Relaxed surfaces of PdSbSe (P213)

Miller indices refer to the conventional cell with roughly a = 6.3 Å. A slab's termination, or an adsorbate's site, needn't be the most stable one. Unless it was free, the lattice is the bulk crystal's, which may come from another functional.

A (100) slab (8 Pd, 8 Sb and 8 Se atoms), relaxed in RPBE:
24
Lattice="6.4839 0 0 0 6.4839 0 0 0 25.5913" pbc="T T F"
Se 0.713 2.435 7.199
Sb 3.846 3.993 7.17
Pd 4.8 1.64 8.031
Pd 1.483 4.764 8.09
Se 5.518 5.584 8.547
Sb 2.308 0.838 8.592
Sb 5.765 2.411 10.426
Se 2.536 4.047 10.449
Pd 1.766 1.625 11.186
Pd 4.976 4.868 11.186
Sb 0.969 5.626 11.939
Se 4.224 0.843 11.974
Se 0.982 2.399 13.618
Sb 4.211 4.1 13.652
Pd 5.008 1.617 14.405
Pd 1.734 4.858 14.406
Se 5.777 5.679 15.142
Sb 2.523 0.831 15.166
Sb 5.55 2.404 17
Se 2.276 4.141 17.044
Pd 4.725 4.962 17.501
Pd 1.558 1.602 17.56
Se 3.955 0.807 18.393
Sb 0.605 5.733 18.422

A (100) slab with O2H added as an adsorbate (1 H, 2 O, 8 Pd, 8 Sb and 8 Se atoms), relaxed in RPBE with the first 16 atoms held:
27
Lattice="6.4839 0 0 0 6.4839 0 0 0 25.5913" pbc="T T F"
Se 0.713 2.435 5.949
Sb 3.846 3.993 5.92
Pd 4.8 1.64 6.781
Pd 1.483 4.764 6.84
Sb 2.308 0.838 7.342
Se 5.518 5.584 7.297
Sb 5.765 2.411 9.176
Se 2.536 4.047 9.199
Pd 1.766 1.625 9.936
Pd 4.976 4.868 9.936
Se 4.224 0.843 10.724
Sb 0.969 5.626 10.689
Se 0.982 2.399 12.368
Sb 4.211 4.1 12.402
Pd 5.008 1.617 13.155
Pd 1.734 4.858 13.156
Se 5.785 5.671 13.846
Sb 2.531 0.835 13.912
Sb 5.502 2.37 15.781
Se 2.291 4.034 15.836
Pd 1.556 1.59 16.361
Pd 4.624 4.845 16.417
Sb 0.535 5.729 17.038
Se 3.913 0.761 17.202
O 1.106 5.568 19.007
O 0.506 4.351 19.59
H 1.319 3.842 19.782
